Relaxed structures: P-3m1 SiTe2(0001) on R3m MoS2(0001)

3 cells of SiTe2(0001) on 4 of MoS2(0001), with [01-10] along [1-210]; the film is strained by −3.1% and −3.1% in the plane and +3.0% along its normal. The learned potential PET-MAD placed the film on the substrate, for up to three pairs of terminations. DFT then relaxed up to 6 Å on each side of the interface, with the rest of the substrate held and the rest of the film rigid, and the same atoms of each slab alone.

The interface (16 Mo, 32 S, 6 Si and 12 Te atoms), relaxed in r2SCAN+rVV10:
66
Lattice="6.3551 0 0 -3.1776 5.5037 0 0 0 50.4" pbc="T T F"
S 1.587 0.926 7.623
S 4.764 0.926 7.623
S -0.002 3.678 7.623
S 3.175 3.678 7.623
Mo -0.002 0.008 9.177
Mo 3.175 0.008 9.177
Mo -1.591 2.76 9.177
Mo 1.586 2.76 9.177
S 1.587 0.927 10.731
S 4.764 0.927 10.731
S -0.002 3.679 10.731
S 3.176 3.679 10.731
S 0 0 13.766
S 3.178 0 13.766
S -1.589 2.752 13.766
S 1.589 2.752 13.766
Mo 0 1.835 15.32
Mo 3.178 1.835 15.32
Mo -1.589 4.586 15.32
Mo 1.589 4.586 15.32
S 0 0 16.875
S 3.178 0 16.875
S -1.589 2.752 16.875
S 1.589 2.752 16.875
S 0 1.835 19.968
S 3.178 1.835 19.968
S -1.589 4.586 19.968
S 1.589 4.586 19.968
Mo 1.589 0.917 21.523
Mo 4.766 0.917 21.523
Mo 0 3.669 21.523
Mo 3.178 3.669 21.523
S 0 1.835 23.078
S 3.178 1.835 23.078
S -1.589 4.586 23.078
S 1.589 4.586 23.078
S 1.592 0.903 26.128
S 4.769 0.908 26.128
S 0.002 3.656 26.129
S 3.176 3.657 26.128
Mo 1.588 2.737 27.681
Mo 4.767 2.743 27.682
Mo 0.006 5.489 27.681
Mo 3.178 5.492 27.68
S 1.595 0.897 29.229
S 4.77 0.912 29.236
S 0.002 3.656 29.242
S 3.172 3.658 29.236
Te 1.205 1.548 32.773
Te 4.39 3.371 32.764
Te 1.21 5.204 32.764
Si 5.434 1.522 34.405
Si 2.255 3.356 34.407
Si -0.917 5.186 34.403
Te 3.306 1.501 36.045
Te 3.308 5.172 36.043
Te 0.128 3.338 36.053
Te 1.145 1.422 39.652
Te 4.322 3.256 39.652
Te 1.145 5.091 39.652
Si 5.384 1.431 41.316
Si 2.207 3.266 41.316
Si -0.971 5.1 41.316
Te 3.267 1.425 42.966
Te 0.089 3.26 42.966
Te 3.267 5.094 42.966

The strained slab of P-3m1 SiTe2(0001) alone (6 Si and 12 Te atoms), relaxed in r2SCAN+rVV10:
18
Lattice="6.3551 0 0 -3.1776 5.5037 0 0 0 23.04" pbc="T T F"
Te 1.224 1.548 6.416
Te 4.4 3.383 6.416
Te 1.224 5.218 6.415
Si 5.448 1.528 8.05
Si 2.27 3.363 8.05
Si -0.906 5.196 8.05
Te 3.32 1.513 9.688
Te 0.144 3.346 9.69
Te 3.321 5.181 9.689
Te 1.201 1.507 13.227
Te 4.379 3.342 13.227
Te 1.201 5.176 13.227
Si 5.441 1.517 14.89
Si 2.263 3.351 14.89
Si -0.914 5.186 14.89
Te 3.323 1.511 16.54
Te 0.146 3.345 16.54
Te 3.323 5.18 16.54
